Relaxed structures: P-3m1 Er2O2Se(0001) on Fd-3m Si(111)

1 cell of Er2O2Se(0001) on 1 of Si(111), with [1-210] along [10-1]; the film is strained by +1.9% and +1.9% in the plane and −1.4% along its normal. The learned potential PET-MAD placed the film on the substrate, for up to three pairs of terminations. DFT then relaxed up to 6 Å on each side of the interface, with the rest of the substrate held and the rest of the film rigid, and the same atoms of each slab alone.

The interface (6 Er, 1 H, 6 O, 3 Se and 16 Si atoms), relaxed in r2SCAN+rVV10:
32
Lattice="3.8403 0 0 -1.9202 3.3258 0 0 0 57.6" pbc="T T F"
H 0.012 0.006 6.642
Si 0.009 0.004 8.136
Si 1.928 1.111 8.892
Si 1.929 1.112 11.241
Si 0.01 2.22 12.021
Si 0 2.217 14.367
Si 0 0 15.151
Si 0 0 17.503
Si 1.92 1.109 18.287
Si 1.92 1.109 20.639
Si 0 2.217 21.422
Si 0 2.217 23.774
Si 0 0 24.558
Si 3.836 0.002 26.912
Si 1.914 1.111 27.657
Si 1.889 1.124 30.001
Si -0.03 2.232 30.643
O -0.037 2.238 32.379
Er 1.893 1.123 32.977
Se 3.811 0.015 34.826
Er -0.032 2.233 36.796
O 1.89 1.124 37.306
O -0.03 2.232 38.983
Er 1.891 1.124 39.521
Se 3.811 0.015 41.455
Er -0.03 2.232 43.388
O 1.89 1.124 43.926
O -0.03 2.232 45.604
Er 1.89 1.119 46.176
Se 3.809 0.015 48.16
Er -0.029 2.23 50.147
O 1.891 1.123 50.703

The strained slab of P-3m1 Er2O2Se(0001) alone (6 Er, 6 O and 3 Se atoms), relaxed in r2SCAN+rVV10:
15
Lattice="3.8403 0 0 -1.9202 3.3258 0 0 0 32" pbc="T T F"
O 0 2.215 6.896
Er 1.92 1.106 7.441
Se 1.92 3.323 9.376
Er 0 2.215 11.315
O 1.92 1.106 11.853
O 0 2.215 13.531
Er 1.92 1.106 14.069
Se 1.92 3.323 16.002
Er 0 2.215 17.936
O 1.92 1.106 18.474
O 0 2.215 20.151
Er 1.919 1.102 20.723
Se 1.918 3.323 22.708
Er 0 2.212 24.694
O 1.92 1.105 25.25
